Relaxed point defects in Ba6ZrS8 (Fm-3m)

Each is one defect in a periodic cell, named by the atoms that it adds and removes. Nearby atoms may have rearranged, and its site needn't be the most stable one. Unless it was free, the lattice is the bulk crystal's, which may come from another functional.

One S vacancy (Ba24S31Zr4, charge +2), relaxed in r2SCAN+rVV10:
59
Lattice="0 12.5183 0 -12.5183 0 0 0 0 12.5183" pbc="T T T"
S -2.867 0 0.001
Zr -0.449 0.001 0.001
S -12.467 2.514 0.001
Ba -3.144 3.198 0.001
Ba -9.374 3.311 0.002
S -6.273 3.625 0.001
S -8.908 6.258 0.001
Zr -6.218 6.261 0.001
S -3.628 6.26 0.001
S -6.273 8.9 -0.001
Ba -9.374 9.206 0
Ba -3.144 9.321 0.001
S -12.466 10.007 0.001
S -12.469 0.001 2.514
S -6.249 6.261 2.614
Ba -12.514 3.142 3.144
S -9.379 3.092 3.092
Ba -6.238 3.145 3.144
S -3.111 3.12 3.119
Ba -12.514 9.377 3.142
S -9.378 9.428 3.091
Ba -6.237 9.377 3.143
S -3.111 9.4 3.119
Ba -3.147 0.001 3.198
Ba -9.367 6.259 3.169
Ba -3.117 6.26 3.154
Ba -9.376 0.001 3.317
S -6.275 0.002 3.623
S -12.495 6.26 3.627
S -8.908 0 6.263
Zr -6.218 0.002 6.26
S -3.628 0.002 6.26
S -6.248 2.616 6.259
Ba -9.366 3.169 6.26
Ba -3.116 3.153 6.26
S -12.496 3.625 6.262
Zr -12.509 6.26 6.259
S -9.862 6.26 6.259
S -2.603 6.26 6.261
S -12.494 8.895 6.259
Ba -9.366 9.351 6.26
Ba -3.116 9.368 6.259
S -6.248 9.906 6.259
S -6.274 0.001 8.895
S -12.495 6.259 8.893
Ba -9.373 0 9.209
Ba -3.145 0.002 9.321
Ba -12.514 3.143 9.378
S -9.377 3.092 9.429
Ba -6.236 3.146 9.375
S -3.111 3.119 9.401
Ba -9.366 6.261 9.351
Ba -3.116 6.26 9.367
Ba -12.513 9.377 9.376
S -9.378 9.428 9.429
Ba -6.237 9.376 9.375
S -3.11 9.401 9.4
S -6.247 6.262 9.905
S -12.467 0.002 10.007

One Ba vacancy (Ba23S32Zr4, charge -2), loosely relaxed in r2SCAN+rVV10:
59
Lattice="0 12.5183 0 -12.5183 0 0 0 0 12.5183" pbc="T T T"
Zr -12.511 0.016 0.001
Zr -6.255 6.233 0.023
Ba -9.392 9.381 0.006
Ba -3.125 9.381 0.003
Ba -9.486 3.134 0.058
Ba -3.029 3.138 0.067
S -0.002 12.439 2.537
S -6.26 6.268 2.622
Ba -9.486 0.065 3.137
Ba -3.029 0.069 3.142
S -9.315 3.129 3.125
Ba -6.252 3.126 3.13
S -3.196 3.129 3.127
Ba -9.488 6.194 3.121
Ba -3.029 6.19 3.12
Ba -12.514 9.384 3.132
S -9.379 9.389 3.127
Ba -6.257 9.387 3.129
S -3.133 9.389 3.127
S -6.257 12.503 3.627
S 0.001 6.327 3.708
Zr -6.252 0.03 6.225
Ba -9.489 3.118 6.19
Ba -3.034 3.12 6.188
Zr -12.513 6.257 6.241
Ba -9.394 9.39 6.248
S -6.261 2.63 6.272
S -0.003 3.723 6.336
S -9.858 6.274 6.278
S -2.652 6.275 6.279
S 0.001 8.963 6.289
Ba -3.122 9.394 6.251
S -6.26 9.889 6.268
S -8.887 12.511 6.263
S -3.618 12.515 6.263
S -6.262 12.509 8.883
S -0.001 6.282 8.95
Ba -9.395 0.011 9.383
Ba -3.124 0.006 9.384
Ba -12.513 3.126 9.392
S -9.381 3.13 9.384
Ba -6.26 3.129 9.387
S -3.134 3.131 9.388
Ba -9.393 6.25 9.393
Ba -3.126 6.256 9.394
S -9.375 9.389 9.387
Ba -6.254 9.387 9.39
S -3.139 9.39 9.386
Ba 0 9.387 9.388
S 0.001 12.487 9.816
S -6.259 6.264 9.884
S -12.517 2.548 12.449
S -6.26 3.632 12.506
S -8.89 6.256 12.516
S -3.622 6.26 12.514
S -6.258 8.891 12.511
S -0.001 9.823 12.493
S -9.855 12.496 12.498
S -2.65 12.496 12.505

One Ba vacancy (Ba23S32Zr4, charge -1, atomic moments summing to 0.6 μB), loosely relaxed in r2SCAN+rVV10:
59
Lattice="0 12.5183 0 -12.5183 0 0 0 0 12.5183" pbc="T T T"
Zr -6.253 6.239 0.022
Ba -9.377 9.376 0.009
Ba -3.138 9.376 0.006
Zr -12.512 12.433 0.025
Ba -9.431 3.126 0.057
Ba -3.073 3.128 0.068
S -0.003 12.489 2.543
S -6.258 6.264 2.623
Ba -9.472 0.06 3.132
Ba -3.047 0.059 3.137
S -9.32 3.131 3.12
Ba -6.256 3.128 3.129
S -3.193 3.127 3.135
Ba -9.47 6.202 3.121
Ba -3.043 6.196 3.123
Ba -12.514 9.388 3.129
S -9.388 9.391 3.127
Ba -6.259 9.388 3.128
S -3.127 9.384 3.129
S -6.259 12.511 3.631
S -12.513 6.288 3.713
Zr -6.259 0.02 6.231
Ba -9.443 3.129 6.189
Ba -3.085 3.131 6.196
Zr -12.516 6.344 6.23
Ba -9.379 9.398 6.247
S -8.891 0.004 6.259
S -3.625 0.006 6.26
S -6.263 2.631 6.267
S -9.874 6.289 6.277
S -2.639 6.29 6.279
S 0.001 8.981 6.281
Ba -3.139 9.4 6.251
S -6.26 9.89 6.262
S -0.01 3.745 6.366
S -12.517 6.26 8.908
S -6.261 12.515 8.885
Ba -9.374 0.005 9.384
Ba -3.145 0.002 9.385
Ba -12.514 3.129 9.388
S -9.397 3.13 9.381
Ba -6.259 3.129 9.387
S -3.117 3.128 9.392
Ba -9.372 6.253 9.389
Ba -3.143 6.257 9.391
S -9.386 9.388 9.387
Ba -6.255 9.388 9.389
S -3.129 9.389 9.387
Ba 0 9.388 9.388
S -6.257 6.26 9.886
S 0.001 12.516 9.865
S -12.507 2.513 12.41
S -6.254 3.628 12.508
S -8.886 6.251 12.515
S -3.62 6.252 12.515
S -6.257 8.888 12.514
S 0.001 9.796 12.494
S -9.871 12.485 12.496
S -2.636 12.486 12.498

One Zr vacancy (Ba24S32Zr3, charge -4), relaxed in r2SCAN+rVV10:
59
Lattice="0 12.5183 0 -12.5183 0 0 0 0 12.5183" pbc="T T T"
S -9.038 0 0.001
S -3.481 0.001 0
Ba -9.449 3.07 0
S -0.002 3.479 0.001
S -6.26 3.663 0.002
S -8.853 6.26 0.002
Zr -6.259 6.257 0
S -3.665 6.259 -0.001
S 0 9.038 0
Ba -9.449 9.449 -0.001
Ba -3.071 9.448 0.006
S -6.262 6.257 2.663
Ba -9.449 0.003 3.07
Ba -12.514 3.07 3.071
S -9.371 3.148 3.149
Ba -6.265 3.079 3.08
S -3.15 3.148 3.148
Ba -9.44 6.255 3.081
Ba -3.079 6.266 3.079
S -9.372 9.369 3.149
Ba -6.255 9.44 3.079
S -3.151 9.369 3.149
Ba -0.009 9.446 3.07
Ba -3.072 12.51 3.071
S -0.002 -0.001 3.49
S -6.26 0.002 3.665
S 0.001 6.258 3.663
S -3.665 0.002 6.259
S -6.259 2.663 6.257
Ba -9.443 3.078 6.262
Ba -3.081 3.078 6.262
S -0.004 3.666 6.26
S -9.855 6.262 6.259
S -2.666 6.256 6.262
Zr -0.001 6.26 6.256
S -12.516 8.854 6.26
Ba -9.439 9.44 6.262
Ba -3.078 9.44 6.254
S -6.262 9.852 6.261
S -8.853 12.516 6.259
Zr -6.259 12.516 6.258
S -0.003 6.259 8.85
S -6.259 12.517 8.852
S 0 0 9.028
Ba -9.449 0.002 9.448
Ba -3.069 0.001 9.448
Ba -12.516 3.069 9.448
S -9.37 3.148 9.371
Ba -6.262 3.08 9.439
S -3.149 3.148 9.37
Ba -9.44 6.255 9.44
Ba -3.083 6.259 9.438
S -9.371 9.369 9.37
Ba -6.26 9.438 9.437
S -3.15 9.37 9.37
Ba -0.001 9.45 9.448
S -6.26 6.262 9.855
Ba -3.071 3.07 12.515
S -6.261 8.851 12.516

One interstitial S atom (Ba24S33Zr4, charge -2), loosely relaxed in r2SCAN+rVV10:
61
Lattice="0 12.5183 0 -12.5183 0 0 0 0 12.5183" pbc="T T T"
S -0.004 2.618 0.001
Ba -9.384 3.134 0.002
Ba -3.145 3.143 0.023
S -6.264 8.865 0.003
Ba -9.373 9.375 0.027
Ba -3.149 9.363 0.016
S -0.002 9.878 0.001
S -9.897 12.515 0.001
S -2.636 12.513 0.003
Zr -0.013 12.503 0.008
S -6.381 6.127 2.399
S -0.002 12.515 2.632
S -9.405 3.108 3.125
Ba -6.26 3.143 3.147
S -3.137 3.11 3.137
Ba -0.024 3.146 3.14
S -9.402 9.377 3.139
S -3.083 9.427 3.086
Ba -0.012 9.363 3.149
Ba -9.371 12.489 3.139
Ba -9.362 6.254 3.157
Ba -3.152 12.499 3.151
Ba -3.349 6.275 3.346
Ba -6.236 9.165 3.348
S -6.265 12.508 3.649
S -0.001 6.253 3.652
S -5.445 7.068 5.449
Ba -3.347 9.169 6.236
S -8.971 0.039 6.261
Zr -6.273 0.054 6.272
S -6.276 2.682 6.269
Ba -9.373 3.144 6.263
Ba -3.159 3.148 6.257
S -12.477 3.542 6.26
Zr -12.459 6.242 6.272
S -9.831 6.241 6.277
S -0.002 8.865 6.263
Ba -9.365 9.358 6.261
S -3.648 12.512 6.266
S -2.395 6.131 6.383
S -6.384 10.117 6.387
S -6.265 0.043 8.968
S -12.478 6.255 8.972
S -9.402 3.116 9.398
Ba -6.268 3.147 9.366
S -3.128 3.113 9.402
Ba -0.004 3.135 9.382
Ba -9.375 6.252 9.373
Ba -3.156 6.255 9.366
S -9.407 9.392 9.406
Ba -6.264 9.366 9.371
S -3.14 9.377 9.404
Ba -0.025 9.374 9.373
Ba -9.384 12.514 9.383
Ba -3.145 12.492 9.374
S -6.275 6.247 9.837
S -0.003 12.515 9.893
S -6.264 3.544 12.469
Zr -6.275 6.242 12.464
S -8.971 6.255 12.475
S -3.651 6.251 12.517

One interstitial S atom (Ba24S33Zr4, charge -1, atomic moments summing to 0.6 μB), loosely relaxed in r2SCAN+rVV10:
61
Lattice="0 12.5183 0 -12.5183 0 0 0 0 12.5183" pbc="T T T"
S -9.888 0.005 0.017
S -12.515 2.628 0.021
Ba -9.371 3.144 0.031
Ba -3.141 3.12 0.019
S -6.252 3.609 0.004
S -6.256 8.89 0.006
Ba -9.386 9.383 0.025
S -0.001 9.884 0.007
S -2.628 12.517 0.002
Zr -0.002 12.512 0.021
S -6.342 6.199 2.453
S -12.517 0 2.643
S -3.122 3.113 3.139
S -9.399 9.39 3.147
S -3.105 9.41 3.087
S -9.383 3.132 3.158
Ba -0.001 3.132 3.158
Ba -6.245 3.203 3.229
Ba -9.352 6.267 3.198
Ba -3.209 6.256 3.208
Ba -6.254 9.267 3.246
Ba -0.012 9.383 3.157
Ba -9.369 12.514 3.151
Ba -3.147 12.503 3.151
S -6.264 0.012 3.667
S -12.505 6.252 3.664
S -5.688 6.718 4.998
Ba -3.338 9.173 6.203
S -8.938 0.015 6.281
Zr -6.274 0.017 6.284
S -6.272 2.627 6.317
Ba -9.382 3.14 6.292
Ba -3.157 3.129 6.27
S -12.506 3.585 6.282
Zr -12.494 6.245 6.29
S -9.876 6.254 6.299
S -0.053 8.872 6.269
Ba -9.41 9.378 6.276
S -3.65 12.466 6.266
S -2.507 6.171 6.353
S -6.353 9.994 6.356
S -6.261 0.019 8.955
S -12.491 6.255 8.955
Ba -9.39 0.002 9.408
Ba -12.517 3.129 9.407
S -9.391 3.127 9.421
Ba -6.26 3.127 9.412
S -3.127 3.109 9.404
Ba -3.107 6.241 9.409
Ba -9.382 6.258 9.397
S -9.41 9.393 9.409
Ba -6.277 9.41 9.416
S -3.15 9.367 9.363
Ba -0.025 9.39 9.373
Ba -3.127 12.494 9.366
S -6.251 6.263 9.837
S -12.516 0.003 9.905
Zr -6.254 6.267 12.435
S -8.917 6.264 12.506
S -3.631 6.258 12.513
Ba -3.136 9.39 12.513

One interstitial Ba atom (Ba25S32Zr4, charge +2), loosely relaxed in r2SCAN+rVV10:
61
Lattice="0 12.5183 0 -12.5183 0 0 0 0 12.5183" pbc="T T T"
S -0.03 12.485 2.598
Ba -3.127 6.23 3.001
Ba -6.286 9.389 3.001
S -9.414 3.101 3.101
Ba -6.279 3.092 3.092
S -3.143 3.103 3.102
Ba -0.018 3.092 3.094
Ba -9.424 6.237 3.091
S -6.257 6.26 3.12
S -9.414 9.373 3.102
S -3.155 9.362 3.105
Ba -0.022 9.366 3.077
Ba -9.424 12.498 3.093
Ba -3.15 12.495 3.078
S -0.032 6.234 3.682
S -6.281 12.483 3.681
Ba -3.132 3.003 6.229
Ba -9.421 3.095 6.236
S -0.034 3.682 6.236
S -2.824 6.238 6.239
Zr -0.292 6.221 6.221
Ba -6.258 6.259 6.242
S -0.042 8.791 6.233
Ba -9.513 9.384 6.229
Ba -3.065 9.45 6.221
S -6.278 9.693 6.239
Zr -6.295 12.225 6.22
S -8.835 12.482 6.236
S -3.726 12.473 6.234
S -6.253 3.162 6.257
S -9.356 6.263 6.256
S -0.041 6.233 8.789
S -6.283 12.474 8.788
S -3.171 9.346 9.344
Ba -6.287 3.013 9.383
S -9.413 3.103 9.371
S -3.154 3.104 9.361
Ba -0.019 3.078 9.367
Ba -9.503 6.229 9.382
Ba -3.07 6.222 9.45
S -9.412 9.363 9.361
Ba -0.026 9.377 9.38
Ba -9.438 12.497 9.367
Ba -3.138 12.49 9.38
Ba -6.295 9.446 9.45
S -6.274 6.242 9.702
S -0.031 12.486 9.851
Zr -6.295 6.221 12.247
S -0.029 2.6 12.487
Ba -9.423 3.093 12.496
Ba -3.149 3.077 12.495
S -6.282 3.678 12.483
S -8.838 6.233 12.483
S -3.721 6.235 12.473
S -6.281 8.795 12.473
Ba -9.44 9.366 12.494
Ba -3.138 9.378 12.49
S -0.032 9.851 12.487
S -9.916 12.487 12.487
S -2.664 12.484 12.488
Zr -0.022 12.493 12.491

One interstitial Zr atom (Ba24S32Zr5, charge +4), loosely relaxed in r2SCAN+rVV10:
61
Lattice="0 12.5183 0 -12.5183 0 0 0 0 12.5183" pbc="T T T"
Ba -9.414 3.109 0.002
S -0.007 12.514 2.628
Ba -3.077 6.257 2.987
Ba -6.258 9.433 3.007
Ba -9.417 0.004 3.105
Ba -12.512 3.103 3.102
Ba -6.241 3.1 3.096
S -3.14 3.137 3.135
Ba -9.384 6.274 3.148
S -9.38 9.371 3.142
S -3.146 9.368 3.125
Ba -0.005 9.405 3.087
Ba -3.112 12.511 3.086
S -9.358 3.162 3.159
S -6.162 6.306 3.737
S -6.267 12.502 3.738
S -0.022 6.254 3.767
Zr -6.21 6.14 6.129
S -8.778 0.001 6.248
Zr -0.564 6.25 6.25
S -0.039 8.729 6.247
S -6.245 9.505 6.248
Ba -3.044 9.509 6.245
Zr -6.277 12.013 6.244
S -3.778 12.501 6.244
Ba -3.075 2.989 6.254
Ba -9.381 3.154 6.27
S -6.159 3.748 6.304
S -0.021 3.768 6.25
S -3.144 6.272 6.269
S -8.613 6.354 6.35
Ba -9.494 9.426 6.26
S -0.038 6.252 8.727
S -6.27 12.492 8.743
Ba -9.425 0 9.398
Ba -6.257 3.011 9.432
S -9.378 3.146 9.368
S -3.145 3.126 9.366
Ba -0.004 3.093 9.398
Ba -9.494 6.264 9.423
S -9.398 9.374 9.371
S -3.156 9.362 9.362
Ba -0.017 9.411 9.409
Ba -3.113 12.505 9.406
Ba -3.041 6.246 9.503
S -6.244 6.254 9.512
Ba -6.275 9.475 9.465
S -0.008 12.514 9.876
Zr -6.278 6.242 12.018
S -9.89 0 12.51
S -0.003 2.628 12.509
Ba -3.113 3.089 12.51
S -6.267 3.738 12.5
S -3.778 6.248 12.495
S -8.778 6.253 12.517
S -6.269 8.745 12.485
Ba -9.428 9.405 12.515
Ba -3.111 9.409 12.504
S -0.009 9.874 12.509
S -2.642 12.51 12.507
Zr -0.001 12.511 12.513

One interstitial Zr atom (Ba24S32Zr5, charge +3, atomic moments summing to 0.6 μB), loosely relaxed in r2SCAN+rVV10:
61
Lattice="0 12.5183 0 -12.5183 0 0 0 0 12.5183" pbc="T T T"
Ba -9.405 3.114 0.018
S -6.261 3.724 0.031
S -8.793 6.255 0.033
S -0.001 12.516 2.623
Ba -3.06 6.255 2.98
Ba -6.26 9.456 2.985
Ba -9.406 0.022 3.109
Ba -12.493 3.111 3.109
S -3.119 3.132 3.13
S -9.384 9.394 3.132
S -3.143 9.373 3.106
Ba -0.005 9.404 3.094
Ba -3.112 12.511 3.093
S -9.346 3.171 3.166
Ba -6.227 3.165 3.16
Ba -9.337 6.288 3.179
S -6.261 0.035 3.718
S -12.487 6.256 3.73
S -6.124 6.375 3.728
Zr -6.271 6.167 6.167
S -2.972 6.193 6.194
Zr -0.481 6.232 6.228
S -0.068 8.759 6.242
Ba -3.132 9.398 6.236
S -6.322 9.608 6.186
Zr -6.285 12.074 6.228
S -3.752 12.459 6.242
S -8.795 0.035 6.251
Ba -3.061 2.979 6.253
Ba -9.338 3.182 6.285
S -12.489 3.733 6.252
Ba -9.527 9.448 6.254
S -6.123 3.727 6.371
S -8.708 6.387 6.384
S -0.065 6.245 8.753
S -6.274 12.456 8.761
S -9.381 3.136 9.391
S -3.141 3.108 9.371
Ba -0.003 3.097 9.4
Ba -3.128 6.239 9.398
Ba -9.524 6.257 9.447
S -9.413 9.375 9.371
Ba -6.282 9.385 9.381
S -3.161 9.36 9.358
Ba -0.029 9.397 9.394
Ba -9.422 12.514 9.399
Ba -3.125 12.491 9.397
Ba -6.259 2.988 9.454
S -6.319 6.189 9.601
S -0.011 12.509 9.873
Zr -6.284 6.233 12.068
S -9.889 0 12.512
S -12.517 2.627 12.513
Ba -3.111 3.095 12.508
S -3.752 6.247 12.458
S -6.273 8.766 12.452
Ba -9.423 9.403 12.509
Ba -3.125 9.399 12.489
S -0.012 9.876 12.507
S -2.64 12.508 12.507
Zr -0.004 12.51 12.507

S in place of one Ba atom (Ba23S33Zr4, charge +2), relaxed in r2SCAN+rVV10:
60
Lattice="0 12.5183 0 -12.5183 0 0 0 0 12.5183" pbc="T T T"
S -9.866 0.031 0.026
Zr -0.008 0.011 0.001
Ba -9.519 3.16 0.022
S -8.904 6.264 0.027
Ba -3.064 3.111 0.063
S -6.326 3.616 0.062
S -6.25 6.275 2.645
S -0.013 12.464 2.572
Ba -6.231 9.491 3.046
Ba -0.008 9.481 2.989
Ba -3.067 0.069 3.104
Ba -6.228 3.148 3.145
Ba -3.181 6.22 3.062
Ba -9.238 6.404 3.106
S -9.415 9.44 3.124
S -3.097 9.363 3.103
Ba -9.512 0.028 3.154
S -3.242 3.169 3.161
S -10.144 3.318 3.319
S -6.325 0.067 3.611
S -12.421 5.808 3.55
S -12.182 3.768 3.772
S -12.417 3.553 5.812
Ba -3.18 3.067 6.213
S -9.924 6.229 6.223
S -2.48 6.206 6.202
S -12.495 8.861 6.162
Ba -3.168 9.378 6.214
S -6.261 9.884 6.202
Zr -6.255 12.499 6.236
S -3.642 12.49 6.229
S -8.907 0.032 6.259
S -6.246 2.652 6.273
Ba -9.339 9.428 6.252
Ba -9.232 3.114 6.402
Zr -12.479 6.431 6.426
S -12.496 6.164 8.855
S -6.26 12.48 8.851
S -3.111 9.334 9.329
S -9.412 3.13 9.436
S -3.096 3.106 9.358
Ba -3.169 6.217 9.373
Ba -9.338 6.257 9.423
Ba -12.514 9.405 9.403
S -9.392 9.359 9.356
Ba -6.248 9.36 9.357
Ba -9.363 12.489 9.425
Ba -3.135 12.48 9.375
Ba -0.008 2.984 9.47
Ba -6.229 3.052 9.487
S -12.503 12.461 9.833
S -6.261 6.205 9.88
S -0.013 2.58 12.453
Zr -6.253 6.242 12.494
S -3.64 6.235 12.484
S -6.258 8.859 12.475
Ba -9.359 9.432 12.485
Ba -3.137 9.38 12.475
S -12.503 9.84 12.464
S -2.629 12.491 12.487

S in place of one Ba atom (Ba23S33Zr4, charge +4), relaxed in r2SCAN+rVV10:
60
Lattice="0 12.5183 0 -12.5183 0 0 0 0 12.5183" pbc="T T T"
S -8.913 6.204 0.027
S -12.502 9.774 0.001
Ba -3.245 3.042 0.101
Ba -9.371 3.103 0.079
S -6.332 3.569 0.107
S -0.039 2.265 0.693
S -0.039 0.808 2.19
S -6.233 6.32 2.631
Ba -3.215 0.1 3.044
Ba -3.154 6.218 3.049
Ba -6.222 9.499 3.038
Ba -9.395 0.078 3.102
Ba -9.231 6.439 3.115
S -3.04 9.412 3.069
S -9.463 9.51 3.1
Ba -0.01 9.622 3.091
Ba -6.245 3.234 3.237
S -3.242 3.173 3.171
S -10.069 3.362 3.35
S -6.333 0.111 3.558
S -12.397 5.852 3.561
S -12.128 3.826 3.79
S -12.404 3.576 5.805
S -8.921 0.03 6.195
Ba -3.144 3.053 6.223
S -9.93 6.23 6.224
S -2.468 6.192 6.187
S -12.501 8.864 6.15
Ba -3.202 9.338 6.195
Ba -9.321 9.411 6.246
S -6.268 9.897 6.175
Zr -6.26 12.503 6.219
S -3.641 12.47 6.158
S -6.238 2.642 6.317
Ba -9.251 3.115 6.445
Zr -12.477 6.414 6.418
S -6.26 12.468 8.816
S -12.502 6.13 8.863
Ba -3.203 6.195 9.33
Ba -6.253 9.333 9.328
S -3.098 9.314 9.31
Ba 0.001 9.337 9.342
S -9.414 9.351 9.35
Ba -3.168 12.448 9.295
S -3.037 3.07 9.412
Ba -9.32 6.246 9.404
Ba -9.332 12.469 9.353
Ba -6.227 3.042 9.489
S -9.474 3.105 9.511
S -12.506 0.008 9.771
Ba -0.019 3.109 9.837
S -6.266 6.18 9.892
Zr -0.011 12.247 12.244
Ba -3.172 9.303 12.442
S -2.575 12.408 12.407
Zr -6.253 6.227 12.494
S -3.631 6.165 12.462
S -6.255 8.826 12.463
Ba -9.318 9.367 12.461
S -9.939 12.471 12.465

S in place of one Ba atom (Ba23S33Zr4, charge -2), loosely relaxed in r2SCAN+rVV10:
60
Lattice="0 12.5183 0 -12.5183 0 0 0 0 12.5183" pbc="T T T"
Ba -9.461 3.18 0.033
Ba -3.073 3.18 0.034
Zr -6.264 6.286 0.014
S -6.265 8.946 0.001
Ba -9.406 9.448 0.032
Ba -3.123 9.444 0.032
S -0.006 9.947 0.012
S -12.514 12.156 2.384
S -6.263 6.296 2.606
Ba -6.266 3.127 3.105
S -9.294 3.166 3.066
S -3.232 3.167 3.072
Ba -9.469 6.204 3.124
Ba -3.053 6.207 3.118
S -9.387 9.404 3.143
Ba -6.26 9.421 3.139
S -3.132 9.408 3.145
Ba -9.552 0.108 3.161
Ba -2.951 0.11 3.171
Ba -0.001 9.262 3.26
S -6.257 0.002 3.626
S -0.004 6.242 3.733
S -12.511 0.822 4.115
Ba -9.564 3.073 6.117
Ba -2.996 3.086 6.129
Zr -6.269 0.047 6.206
S -6.272 2.64 6.237
Zr -0.008 6.247 6.266
S -9.872 6.265 6.278
S -2.664 6.273 6.273
S -0.004 8.924 6.345
Ba -9.389 9.396 6.258
Ba -3.136 9.408 6.26
S -6.265 9.885 6.273
S -8.875 12.5 6.256
S -3.663 12.512 6.258
S -0.019 3.731 6.384
S -6.27 0.035 8.899
S -0.013 6.316 8.991
Ba -9.366 0.045 9.34
Ba -3.174 0.047 9.345
S -9.396 3.156 9.347
Ba -6.272 3.182 9.329
S -3.146 3.159 9.353
Ba -0.01 3.216 9.408
Ba -9.393 6.269 9.382
Ba -3.152 6.276 9.38
S -9.39 9.417 9.403
Ba -6.264 9.431 9.401
S -3.139 9.422 9.405
Ba -0.006 9.39 9.422
S -0.011 0.025 9.724
S -6.272 6.314 9.871
Zr -0.004 0.099 12.263
S -9.883 0.049 12.428
S -2.641 0.046 12.439
S -0.006 2.57 12.48
S -6.267 3.685 12.467
S -8.902 6.315 12.51
S -3.629 6.313 12.506

S in place of one Ba atom (Ba23S33Zr4, charge -4), loosely relaxed in r2SCAN+rVV10:
60
Lattice="0 12.5183 0 -12.5183 0 0 0 0 12.5183" pbc="T T T"
Zr -0.007 0.088 0.001
S -0.024 12.495 2.541
S -6.276 6.321 2.559
S -9.322 3.176 3.039
S -3.242 3.199 3.049
Ba -9.545 0.134 3.11
Ba -3.016 0.132 3.102
Ba -6.288 3.17 3.085
Ba -9.519 6.224 3.079
Ba -3.034 6.248 3.076
S -9.383 9.438 3.058
S -3.151 9.437 3.066
Ba -6.263 9.453 3.078
Ba -0.012 9.496 3.112
S -6.199 0.041 3.511
S -0.015 6.492 3.596
Ba -9.719 2.962 6.124
Ba -2.983 3.122 6.114
S -0.105 3.955 6.103
S -8.65 12.458 6.076
S -3.573 0.018 6.195
Zr -6.197 0.077 6.172
S -6.228 2.673 6.198
S -9.869 6.34 6.204
S -2.732 6.355 6.215
Zr 0 6.359 6.171
S -0.022 9.037 6.238
Ba -3.109 9.449 6.189
Ba -9.436 9.48 6.187
S -6.221 9.858 6.2
S -11.738 0.793 7.001
S -6.262 0.032 8.829
S -0.01 6.293 8.876
Ba -9.626 0.067 9.105
Ba -12.504 2.916 9.085
Ba -3.101 0.039 9.307
Ba -6.278 3.145 9.303
S -9.355 3.203 9.349
S -3.149 3.154 9.317
Ba -9.424 6.271 9.301
Ba -3.107 6.261 9.317
S -9.388 9.417 9.321
S -3.156 9.408 9.341
Ba -0.006 9.406 9.34
Ba -6.28 9.45 9.314
S -6.264 6.308 9.821
S -0.135 12.367 10.049
S -0.012 2.611 12.311
S -9.877 0.032 12.445
S -6.266 3.685 12.443
S -6.267 8.944 12.45
S -2.733 0.039 12.497
Ba -9.517 3.165 12.494
Ba -3.018 3.18 12.508
S -8.903 6.315 12.451
Zr -6.275 6.282 12.475
S -3.637 6.313 12.454
Ba -3.119 9.448 12.479
Ba -9.413 9.463 12.453
S -0.007 9.786 12.512

S in place of one Ba atom (Ba23S33Zr4, charge +3, atomic moments summing to 0.7 μB), loosely relaxed in r2SCAN+rVV10:
60
Lattice="0 12.5183 0 -12.5183 0 0 0 0 12.5183" pbc="T T T"
S -6.26 3.598 0.009
Ba -9.319 3.068 0.062
Ba -3.2 3.072 0.066
S 0.001 9.832 0.052
S 0 2.435 0.412
S -12.51 1.112 2.025
S -6.263 6.279 2.61
Ba -9.402 0.04 3.068
Ba -3.113 0.048 3.075
Ba -9.282 6.215 3.104
Ba -3.245 6.215 3.107
Ba -12.517 9.123 3.076
S -9.467 9.393 3.105
Ba -6.259 9.415 3.079
S -3.048 9.396 3.11
S -9.336 3.144 3.163
Ba -6.259 3.129 3.156
S -3.186 3.147 3.164
S -6.259 0.005 3.565
S -0.004 6.009 3.7
S -12.503 3.981 3.977
S -0.003 3.7 5.994
Ba -9.322 3.085 6.248
Ba -3.2 3.085 6.246
S -10 6.237 6.244
S -0.001 8.93 6.239
Ba -9.328 9.38 6.234
Ba -3.191 9.386 6.238
S -6.26 9.872 6.209
S -8.898 12.497 6.18
Zr -6.262 12.491 6.213
S -3.629 12.501 6.183
S -6.26 2.609 6.281
S -2.519 6.241 6.251
Zr 0.001 6.476 6.521
S -6.262 12.478 8.828
S -0.003 6.203 8.961
Ba -9.341 12.48 9.314
Ba -3.181 12.481 9.317
S -9.461 3.099 9.402
Ba -6.262 3.074 9.411
S -3.061 3.1 9.402
Ba -9.319 6.226 9.382
Ba -3.198 6.227 9.39
S -9.414 9.348 9.356
S -3.104 9.35 9.359
Ba -6.26 9.354 9.351
Ba 0.001 9.367 9.408
S -0.002 0.014 9.778
Ba -0.002 3.11 9.75
S -6.258 6.212 9.875
Zr -12.514 12.308 12.269
S -9.933 12.43 12.415
S -2.577 12.429 12.421
S -8.899 6.201 12.512
Zr -6.26 6.226 12.488
S -3.62 6.205 12.513
S -6.256 8.843 12.482
Ba -9.327 9.343 12.482
Ba -3.187 9.342 12.487
